Relaxed structures: BaSrMgAs2

Hydrostatic pressure was applied to BaSrMgAs2. The atoms and the lattice relaxed at each pressure.

BaSrMgAs2 (Cmc21), relaxed in SG4 (VASP):
{"group": "Cmc2_1", "cell": {"a": 4.507, "b": 17.344, "c": 7.575}, "sites": [["As", "4a", 0, 0.1659, 0.4138], ["As", "4a", 0, 0.4424, 0.4694], ["Ba", "4a", 0, 0.203, 0.9971], ["Mg", "4a", 0, 0.4076, 0.8289], ["Sr", "4a", 0, 0.0324, 0.675]]}

BaSrMgAs2 (Cmc21), at 0.5 GPa, relaxed in r2SCAN (our DFT code):
{"group": "Cmc2_1", "cell": {"a": 4.53, "b": 17.512, "c": 7.615}, "sites": [["As", "4a", 0, 0.1641, 0.0871], ["As", "4a", 0, 0.4435, 0.0286], ["Ba", "4a", 0, 0.2028, 0.5056], ["Mg", "4a", 0, 0.4081, 0.6709], ["Sr", "4a", 0, 0.0323, 0.8236]]}

BaSrMgAs2 (Cmc21), at 0.5 GPa, relaxed in PBEsol (our DFT code):
{"group": "Cmc2_1", "cell": {"a": 4.491, "b": 17.301, "c": 7.524}, "sites": [["As", "4a", 0, 0.1661, 0.415], ["As", "4a", 0, 0.4426, 0.4691], ["Ba", "4a", 0, 0.2027, 0.9957], ["Mg", "4a", 0, 0.4074, 0.8292], ["Sr", "4a", 0, 0.0324, 0.6752]]}

BaSrMgAs2 (Cmc21), at 0.5 GPa, relaxed in SG4 (VASP):
{"group": "Cmc2_1", "cell": {"a": 4.496, "b": 17.292, "c": 7.521}, "sites": [["As", "4a", 0, 0.1661, 0.4148], ["As", "4a", 0, 0.4423, 0.469], ["Ba", "4a", 0, 0.2029, 0.9955], ["Mg", "4a", 0, 0.4073, 0.8294], ["Sr", "4a", 0, 0.0322, 0.6754]]}

BaSrMgAs2 (Cmc21), at 1 GPa, relaxed in r2SCAN (our DFT code):
{"group": "Cmc2_1", "cell": {"a": 4.519, "b": 17.461, "c": 7.565}, "sites": [["As", "4a", 0, 0.1643, 0.4138], ["As", "4a", 0, 0.4433, 0.4712], ["Ba", "4a", 0, 0.2027, 0.9928], ["Mg", "4a", 0, 0.4079, 0.8295], ["Sr", "4a", 0, 0.0321, 0.6769]]}

BaSrMgAs2 (Cmc21), at 1 GPa, relaxed in PBEsol (our DFT code):
{"group": "Cmc2_1", "cell": {"a": 4.48, "b": 17.252, "c": 7.473}, "sites": [["As", "4a", 0, 0.1663, 0.4159], ["As", "4a", 0, 0.4425, 0.4688], ["Ba", "4a", 0, 0.2026, 0.9941], ["Mg", "4a", 0, 0.4072, 0.8297], ["Sr", "4a", 0, 0.0322, 0.6756]]}

BaSrMgAs2 (Cmc21), at 1 GPa, relaxed in SG4 (VASP):
{"group": "Cmc2_1", "cell": {"a": 4.485, "b": 17.242, "c": 7.471}, "sites": [["As", "4a", 0, 0.1663, 0.0843], ["As", "4a", 0, 0.4421, 0.0313], ["Ba", "4a", 0, 0.2028, 0.5061], ["Mg", "4a", 0, 0.4071, 0.67], ["Sr", "4a", 0, 0.0319, 0.8242]]}

BaSrMgAs2 (Cmc21), at 1.5 GPa, relaxed in r2SCAN (our DFT code):
{"group": "Cmc2_1", "cell": {"a": 4.508, "b": 17.414, "c": 7.518}, "sites": [["As", "4a", 0, 0.1645, 0.4147], ["As", "4a", 0, 0.4432, 0.471], ["Ba", "4a", 0, 0.2026, 0.9912], ["Mg", "4a", 0, 0.4077, 0.83], ["Sr", "4a", 0, 0.0319, 0.6774]]}

BaSrMgAs2 (Cmc21), at 1.5 GPa, relaxed in PBEsol (our DFT code):
{"group": "Cmc2_1", "cell": {"a": 4.47, "b": 17.208, "c": 7.422}, "sites": [["As", "4a", 0, 0.1665, 0.417], ["As", "4a", 0, 0.4424, 0.4685], ["Ba", "4a", 0, 0.2024, 0.9923], ["Mg", "4a", 0, 0.4069, 0.8304], ["Sr", "4a", 0, 0.0319, 0.676]]}

BaSrMgAs2 (Cmc21), at 1.5 GPa, relaxed in SG4 (VASP):
{"group": "Cmc2_1", "cell": {"a": 4.476, "b": 17.196, "c": 7.42}, "sites": [["As", "4a", 0, 0.1666, 0.0833], ["As", "4a", 0, 0.442, 0.0317], ["Ba", "4a", 0, 0.2026, 0.5078], ["Mg", "4a", 0, 0.4069, 0.6694], ["Sr", "4a", 0, 0.0316, 0.8238]]}

BaSrMgAs2 (Cmc21), at 2 GPa, relaxed in r2SCAN (our DFT code):
{"group": "Cmc2_1", "cell": {"a": 4.498, "b": 17.369, "c": 7.471}, "sites": [["As", "4a", 0, 0.1647, 0.4155], ["As", "4a", 0, 0.4431, 0.4708], ["Ba", "4a", 0, 0.2024, 0.9895], ["Mg", "4a", 0, 0.4075, 0.8305], ["Sr", "4a", 0, 0.0317, 0.6778]]}

BaSrMgAs2 (Cmc21), at 2 GPa, relaxed in PBEsol (our DFT code):
{"group": "Cmc2_1", "cell": {"a": 4.462, "b": 17.165, "c": 7.373}, "sites": [["As", "4a", 0, 0.1667, 0.4179], ["As", "4a", 0, 0.4422, 0.4682], ["Ba", "4a", 0, 0.2023, 0.9906], ["Mg", "4a", 0, 0.4067, 0.831], ["Sr", "4a", 0, 0.0316, 0.6764]]}

BaSrMgAs2 (Cmc21), at 2 GPa, relaxed in SG4 (VASP):
{"group": "Cmc2_1", "cell": {"a": 4.467, "b": 17.153, "c": 7.37}, "sites": [["As", "4a", 0, 0.1668, 0.4178], ["As", "4a", 0, 0.4419, 0.468], ["Ba", "4a", 0, 0.2024, 0.9904], ["Mg", "4a", 0, 0.4067, 0.8313], ["Sr", "4a", 0, 0.0313, 0.6766]]}
